Relaxed surfaces of Ni3AlGa2 (P6/mmm)

Miller indices refer to the conventional cell with roughly a = 5.0 Å, c = 4.0 Å. A slab's termination, or an adsorbate's site, needn't be the most stable one. Unless it was free, the lattice is the bulk crystal's, which may come from another functional.

A (0001) slab (3 Al, 6 Ga and 9 Ni atoms), relaxed in r2SCAN with the first 10 atoms held:
18
Lattice="4.9036 0 0 -2.4518 4.2466 0 0 0 23.9254" pbc="T T F"
Al 0 0 5.636
Ni 2.452 0 5.823
Ni -1.226 2.123 5.823
Ni 1.226 2.123 5.823
Ga 2.452 1.416 7.733
Ga 0 2.831 7.733
Al 0 0 9.718
Ni 2.452 0 9.718
Ni -1.226 2.123 9.718
Ni 1.226 2.123 9.718
Ga 2.452 1.416 11.717
Ga 0 2.831 11.717
Ni 2.452 0 13.693
Ni -1.226 2.123 13.693
Ni 1.226 2.123 13.693
Al 0 0 13.775
Ga 2.452 1.416 15.707
Ga 0 2.831 15.707

A (0001) slab with H added as an adsorbate (9 Al, 18 Ga, 1 H and 27 Ni atoms), relaxed in r2SCAN with the first 24 atoms held:
55
Lattice="0 8.4933 0 -7.3554 4.2466 0 0 0 23.9254" pbc="T T F"
Ga -2.452 1.416 5.727
Ga -4.904 2.831 5.727
Ga 0 2.831 5.727
Ga -4.904 5.662 5.727
Ga 0 5.662 5.727
Ga -2.452 7.078 5.727
Al 0 0 7.66
Ni -3.678 2.123 7.742
Ni -1.226 2.123 7.742
Ni -4.904 4.247 7.742
Al -2.452 4.247 7.66
Ni 0 4.247 7.742
Ni -6.13 6.37 7.742
Ni -3.678 6.37 7.742
Ni -1.226 6.37 7.742
Al -4.904 8.493 7.66
Ni -2.452 8.493 7.742
Ni -6.13 10.617 7.742
Ga -2.452 1.416 9.718
Ga -4.904 2.831 9.718
Ga 0 2.831 9.718
Ga -4.904 5.662 9.718
Ga 0 5.662 9.718
Ga -2.452 7.078 9.718
Ni -3.679 2.124 11.715
Ni -1.224 2.124 11.715
Ni -4.904 4.248 11.718
Al -2.451 4.246 11.718
Ni 0 4.245 11.715
Ni -6.128 6.369 11.718
Ni -3.679 6.369 11.718
Ni -1.227 6.371 11.715
Al -4.904 8.494 11.718
Ni -2.452 8.492 11.715
Al -0.001 8.493 11.718
Ni -6.128 10.618 11.715
Ga -2.452 1.416 13.692
Ga -4.904 2.85 13.705
Ga -4.904 5.662 13.716
Ga 0 5.662 13.692
Ga -7.339 7.068 13.705
Ga -2.468 7.068 13.705
Ni -3.676 2.126 15.594
Ni -1.224 2.121 15.594
Ni -1.228 6.367 15.594
Ni -7.352 8.493 15.594
Ni -2.455 8.493 15.594
Ni -6.131 10.619 15.594
Ni -4.904 4.239 15.669
Ni -6.136 6.374 15.669
Ni -3.671 6.374 15.669
Al -2.44 4.24 15.791
Al -4.904 8.507 15.791
Al -0.012 8.487 15.791
H -4.904 5.662 16.55

A (0001) slab (4 Al, 8 Ga and 12 Ni atoms), relaxed in r2SCAN with the first 12 atoms held:
24
Lattice="4.9036 0 0 -2.4518 4.2466 0 0 0 27.9036" pbc="T T F"
Al 0 0 10.968
Ni 2.452 0 10.968
Ni -1.226 2.123 10.968
Ni 1.226 2.123 10.968
Ga 2.452 1.416 12.957
Ga 0 2.831 12.957
Al 0 0 14.946
Ni 2.452 0 14.946
Ni -1.226 2.123 14.946
Ni 1.226 2.123 14.946
Ga 2.452 1.416 16.935
Ga 0 2.831 16.935
Al 0 0 6.887
Ni 2.452 0 7.068
Ni -1.226 2.123 7.068
Ni 1.226 2.123 7.068
Ga 2.452 1.416 8.977
Ga 0 2.831 8.977
Ni 2.452 0 18.92
Ni -1.226 2.123 18.92
Ni 1.226 2.123 18.92
Al 0 0 18.991
Ga 2.452 1.416 20.927
Ga 0 2.831 20.927

A (0001) slab (4 Al, 8 Ga and 12 Ni atoms), relaxed in r2SCAN:
24
Lattice="4.9036 0 0 -2.4518 4.2466 0 0 0 29.8927" pbc="T T F"
Ga 2.452 1.416 7.147
Al 0 0 8.827
Ni -1.2 2.138 9.009
Ni 1.2 2.138 9.009
Ni 0 4.217 9.009
Ga 2.452 1.416 10.946
Ga 0 2.831 10.996
Al 0 0 12.948
Ni 2.452 0.01 12.948
Ni 1.234 2.119 12.948
Ni 3.669 2.119 12.948
Ga 0 2.831 14.927
Ga 2.452 1.416 14.965
Al 0 0 16.945
Ni -1.218 2.128 16.945
Ni 1.218 2.128 16.945
Ni 0 4.237 16.945
Ga 2.452 1.416 18.897
Ga 0 2.831 18.947
Ni 2.452 0.03 20.884
Ni 1.252 2.108 20.884
Ni 3.652 2.108 20.884
Al 0 0 21.066
Ga 0 2.831 22.746

A (10-10) slab (4 Al, 8 Ga and 12 Ni atoms), relaxed in r2SCAN with the first 12 atoms held:
24
Lattice="3.9782 0 0 0 4.9036 0 0 0 29.551" pbc="T T F"
Ni 0 0 11.237
Al 0 2.452 11.237
Ga 1.989 0 12.652
Ni 0 1.226 13.36
Ni 0 3.678 13.36
Ga 1.989 2.452 14.068
Al 0 0 15.483
Ni 0 2.452 15.483
Ga 1.989 2.452 16.899
Ni 0 1.226 17.607
Ni 0 3.678 17.607
Ga 1.989 0 18.314
Ni 0 2.452 7.002
Al 0 0 7.052
Ga 1.989 2.452 8.278
Ni 0 1.234 9.116
Ni 0 3.67 9.116
Ga 1.989 0 9.83
Ni 0 0 19.743
Al 0 2.452 19.694
Ga 1.989 0 21.229
Ni 0 1.263 21.779
Ni 0 3.641 21.779
Ga 1.989 2.452 22.315

A (20-21) slab (6 Al, 12 Ga and 18 Ni atoms), relaxed in r2SCAN:
36
Lattice="4.9036 0 0 2.4518 9.0187 0 0 0 23.9704" pbc="T T F"
Ga 4.904 0.415 6.997
Ni 1.272 2.498 7.429
Ni 3.634 2.5 7.43
Ni 2.453 7.165 7.351
Al 4.906 7.157 7.356
Ga 2.453 4.597 7.533
Ga 4.907 3.939 8.866
Ni 3.678 6.016 9.112
Ni 6.132 6.016 9.113
Al 2.453 1.476 9.232
Ni 4.904 1.501 9.187
Ga 2.452 8.089 9.569
Ga 4.906 7.427 10.746
Al 2.452 5.01 10.994
Ni 4.904 5.023 11.011
Ni 1.225 0.495 11.082
Ni 3.68 0.495 11.083
Ga 4.903 2.586 11.38
Ga 2.452 1.944 12.591
Ni 1.227 4.035 12.889
Ni 3.675 4.035 12.888
Al 2.452 8.538 12.977
Ni 4.904 8.525 12.959
Ga 4.901 6.122 13.225
Ga 2.452 5.459 14.401
Al 4.903 3.054 14.739
Ni 2.451 3.029 14.783
Ni 3.675 7.533 14.857
Ni 6.129 7.532 14.858
Ga 2.449 0.591 15.105
Ga 2.451 8.951 16.437
Ni 1.18 2.031 16.541
Ni 3.722 2.03 16.541
Ni 2.45 6.383 16.619
Al 4.902 6.391 16.615
Ga 2.451 4.115 16.974

A (10-13) slab (18 Al, 36 Ga and 54 Ni atoms), relaxed in r2SCAN:
108
Lattice="4.9036 0 0 0 26.6932 0 0 0 25.372" pbc="T T F"
Ni 1.25 24.548 7.149
Ni 3.654 24.548 7.149
Ga 0 2.961 7.528
Ga 2.452 16.171 7.514
Al 2.452 22.496 7.531
Ni 0 22.631 7.735
Ga 2.452 1.998 7.789
Al 0 9.278 7.759
Ni 2.452 9.331 7.804
Ga 0 15.206 7.789
Ni 1.212 20.594 8.336
Ni 3.692 20.594 8.336
Ni 1.221 7.296 8.379
Ni 3.682 7.296 8.379
Ga 2.452 26.03 8.583
Ga 0 12.629 8.664
Al 0 18.528 8.71
Al 2.452 5.246 8.756
Ni 2.452 18.56 8.844
Ni 0 5.253 8.884
Ga 2.452 11.27 9.033
Ga 0 24.613 9.122
Ni 1.24 3.25 9.549
Ni 3.663 3.25 9.549
Ni 1.21 16.547 9.512
Ni 3.693 16.547 9.512
Ga 2.452 8.541 10.007
Ga 0 21.86 9.965
Al 0 1.195 10.138
Ni 2.452 1.184 10.146
Ni 0 14.522 10.194
Al 2.452 14.513 10.151
Ga 2.452 20.498 10.349
Ga 0 7.156 10.405
Ni 1.231 12.478 10.774
Ni 3.672 12.478 10.774
Ni 1.23 25.858 10.785
Ni 3.674 25.858 10.785
Ga 0 4.475 11.211
Ga 2.452 17.805 11.158
Al 0 10.47 11.43
Ni 2.452 10.479 11.447
Ni 0 23.826 11.413
Al 2.452 23.823 11.389
Ga 2.452 3.129 11.637
Ga 0 16.472 11.61
Ni 1.231 21.797 12.042
Ni 3.672 21.797 12.042
Ni 1.222 8.45 12.088
Ni 3.682 8.45 12.088
Ga 2.452 0.439 12.468
Ga 0 13.738 12.475
Ni 0 6.429 12.713
Al 2.452 6.423 12.708
Al 0 19.773 12.664
Ni 2.452 19.768 12.659
Ga 2.452 12.459 12.897
Ga 0 25.757 12.904
Ni 1.221 4.4 13.33
Ni 3.683 4.4 13.33
Ni 1.23 17.747 13.284
Ni 3.674 17.747 13.284
Ga 0 23.068 13.735
Ga 2.452 9.725 13.762
Ni 0 15.717 13.925
Al 2.452 15.726 13.942
Al 0 2.374 13.983
Ni 2.452 2.371 13.959
Ga 0 8.392 14.214
Ga 2.452 21.722 14.161
Ni 1.222 0.339 14.587
Ni 3.682 0.339 14.587
Ni 1.221 13.719 14.598
Ni 3.683 13.719 14.598
Ga 0 5.699 15.023
Ga 2.452 19.041 14.967
Al 0 11.684 15.221
Ni 2.452 11.675 15.178
Ni 0 25.013 15.226
Al 2.452 25.002 15.234
Ga 2.452 4.337 15.407
Ga 0 17.656 15.365
Ni 1.211 22.947 15.823
Ni 3.692 22.947 15.823
Ni 1.242 9.65 15.86
Ni 3.662 9.65 15.86
Ga 2.452 1.584 16.25
Ga 0 14.927 16.339
Ni 0 7.637 16.528
Ni 2.452 20.944 16.488
Al 0 20.951 16.616
Al 2.452 7.669 16.662
Ga 2.452 13.568 16.708
Ga 0 0.167 16.789
Ni 1.24 5.602 17.036
Ni 3.664 5.602 17.036
Ni 1.23 18.9 16.993
Ni 3.673 18.9 16.993
Ni 2.452 3.566 17.637
Ga 2.452 10.991 17.583
Ni 0 16.866 17.568
Al 2.452 16.919 17.613
Ga 0 24.199 17.583
Al 0 3.701 17.841
Ga 2.452 23.236 17.844
Ga 0 10.026 17.858
Ni 1.202 1.649 18.223
Ni 3.702 1.649 18.223
